Relaxed structures from a DFT study of the 180° domain wall on (10-10) in wurtzite Al0.667Mg0.222Ta0.111N

They can include metastable forms and reference structures, such as a clean host or a free molecule. Learned potentials proposed many of the starting structures, and made any amorphous part.

The alloy with the wall at one place (Al72Mg24N108Ta12), relaxed in r2SCAN+rVV10:
216
Lattice="9.9534 0 0 0 9.6537 0 -0.0277 1.5704 25.1094" pbc="T T T"
N 7.696 2.555 0.85
N 2.717 2.466 0.92
N 2.591 8.63 0.942
N 7.609 8.614 0.869
Mg 9.902 8.771 0.942
Al 4.574 2.349 1.032
Al 9.617 2.379 0.975
N 7.702 5.527 0.981
Al 9.77 5.519 1.026
Al 4.495 8.786 0.976
Al 4.553 5.485 1.071
N 2.705 5.561 1.065
N 5.121 0.727 1.82
Mg 7.346 0.779 1.831
N 0.025 0.862 1.85
Mg 2.064 0.756 1.877
N 5.211 3.931 1.926
Al 7.093 3.892 1.916
N 0.248 3.955 1.864
Al 2.151 3.96 1.875
Al 2.118 7.117 1.926
N 5.182 7.133 1.906
Ta 7.16 7.174 1.927
N 0.201 7.016 1.979
N 2.716 4.044 3.645
N 7.741 4.103 3.637
Al 4.565 3.998 3.748
Al 9.619 4.019 3.693
N 2.897 0.55 3.781
Ta 4.819 0.679 3.758
Mg 9.487 0.677 3.755
N 2.693 7.126 3.754
Al 4.557 7.071 3.796
Al 9.695 7.119 3.795
N 7.738 7.151 3.823
N 7.379 0.639 3.878
Mg 2.279 2.32 4.626
Al 2.145 5.512 4.643
N 5.251 8.593 4.59
N 5.023 2.431 4.719
Mg 7.155 2.446 4.661
N 0.142 2.474 4.705
N 0.232 5.534 4.699
N 5.235 5.534 4.657
Al 7.128 5.518 4.682
N 0.24 8.643 4.706
Al 2.135 8.722 4.683
Al 7.129 8.713 4.716
N 2.786 5.416 6.399
N 2.626 8.838 6.44
Al 4.647 5.512 6.509
N 7.7 5.501 6.486
Al 9.607 5.602 6.509
N 7.71 8.633 6.543
Al 9.702 8.614 6.493
Al 4.528 2.384 6.555
Ta 9.834 2.379 6.561
N 7.85 2.454 6.642
Mg 4.621 8.682 6.556
N 2.591 2.309 6.693
N 5.358 0.859 7.31
N 0.119 0.606 7.423
Al 2.171 0.613 7.445
Ta 7.239 0.718 7.41
N 5.224 3.916 7.421
Al 2.225 3.994 7.407
Mg 2.196 7.127 7.369
Al 7.105 4.014 7.481
N 0.278 4.069 7.502
N 5.24 6.985 7.51
Al 7.12 7.03 7.493
N 0.139 7.103 7.481
N 2.821 4.03 9.192
N 2.595 10.201 9.203
Mg 4.632 0.67 9.303
N 7.727 0.799 9.262
Al 4.728 3.934 9.269
N 7.67 3.948 9.27
Al 9.555 3.915 9.327
N 7.721 6.997 9.257
Al 4.725 7.128 9.308
Al 9.561 7.144 9.27
Al 9.685 0.697 9.353
N 2.762 7.142 9.373
N 0.142 2.338 10.063
Mg 2.173 2.271 10.098
N 5.235 2.42 10.203
Al 7.119 2.37 10.228
N 0.234 5.528 10.247
Ta 2.2 5.537 10.218
N 5.2 5.506 10.21
Al 7.125 5.514 10.209
N 5.166 8.633 10.242
N 0.203 8.709 10.247
Al 2.14 8.744 10.164
Mg 7.176 8.702 10.279
Al 4.724 2.303 11.968
Mg 9.612 2.348 12.046
N 7.719 5.421 11.975
Al 4.71 5.581 12.02
N 2.727 8.697 12.018
Al 4.702 8.677 11.992
N 2.813 2.252 12.066
N 7.544 2.315 12.054
N 2.792 5.604 12.056
Al 9.61 8.717 12.105
Al 9.576 5.515 12.153
N 7.799 8.887 12.205
N 5.215 3.929 12.914
Al 7.236 3.91 12.929
N 5.149 7.127 12.923
Mg 7.177 7.127 12.918
N 5.155 10.347 12.947
Al 7.11 10.399 12.916
Mg 2.126 3.924 13.04
N 0.244 7.129 13.009
Al 2.158 7.13 13.01
Ta 2.281 10.341 13.007
N 0.129 4.025 13.103
N 0.357 10.265 13.089
N 2.779 7.169 14.723
Al 4.611 7.158 14.678
Ta 4.75 3.877 14.818
N 7.63 3.91 14.831
Al 4.703 10.353 14.779
N 7.745 10.484 14.796
Al 9.606 3.955 14.881
N 7.779 7.049 14.913
Al 9.705 7.094 14.883
Al 9.667 10.392 14.888
N 2.823 10.463 14.898
N 2.873 3.799 14.965
N 5.327 8.744 15.514
N 5.26 5.583 15.576
N 0.233 2.321 15.749
Al 7.201 5.49 15.739
Ta 7.296 8.742 15.675
N 5.274 2.22 15.76
Al 7.216 2.356 15.797
N 0.14 5.524 15.815
Mg 2.236 5.566 15.785
Mg 2.193 8.721 15.794
N 0.006 8.765 15.825
Al 2.159 2.314 15.854
N 7.215 2.401 17.63
Mg 4.971 5.394 17.603
N 7.248 5.466 17.61
N 7.273 8.707 17.587
Mg 4.946 8.866 17.576
Al 0.295 2.306 17.704
N 2.214 2.305 17.718
Al 0.357 5.482 17.673
Al 0.352 8.779 17.721
Al 5.332 2.284 17.788
N 2.336 8.716 17.841
N 2.336 5.528 17.857
N 9.671 3.923 18.456
Al 7.806 3.893 18.551
Al 2.909 7.12 18.634
N 5.006 7.126 18.616
Ta 7.096 7.081 18.607
N 9.678 7.125 18.567
N 9.828 10.347 18.605
N 4.671 3.763 18.651
Al 2.806 3.852 18.663
Al 2.79 10.402 18.669
Mg 7.783 10.407 18.654
N 4.67 10.478 18.677
N 7.162 4.002 20.335
Mg 0.294 3.803 20.419
Al 5.268 3.807 20.414
Ta 0.266 7.121 20.432
Al 0.337 10.438 20.441
N 2.332 3.857 20.477
N 2.247 7.099 20.5
N 7.099 10.206 20.511
Al 5.256 10.335 20.486
N 2.223 10.382 20.486
N 7.328 7.093 20.58
Mg 5.146 7.175 20.633
Al 7.782 5.415 21.29
N 9.733 2.191 21.44
Al 2.81 2.298 21.425
Mg 7.711 2.259 21.399
Al 2.756 5.386 21.378
N 4.657 5.379 21.429
Al 7.744 8.786 21.357
N 9.689 8.751 21.363
Al 2.799 8.86 21.422
N 4.603 8.862 21.398
N 4.749 2.298 21.462
N 9.666 5.572 21.469
N 7.202 5.395 23.145
Al 0.318 2.254 23.188
N 2.254 5.397 23.188
N 7.33 8.716 23.245
Al 0.327 8.826 23.214
N 2.164 8.828 23.176
Al 5.278 2.2 23.295
N 2.221 2.287 23.273
Al 0.379 5.41 23.253
Ta 5.19 5.403 23.279
Mg 5.182 8.814 23.284
N 7.134 2.279 23.413
N 9.675 10.334 24.029
N 9.723 3.886 24.111
Ta 7.697 7.085 24.134
N 9.693 7.083 24.138
Al 7.831 10.388 24.124
Al 2.672 3.846 24.188
N 4.698 3.819 24.216
Al 7.824 3.793 24.166
Mg 2.635 7.15 24.164
Al 2.731 10.34 24.16
N 5.006 6.999 24.327
N 4.63 10.433 24.262
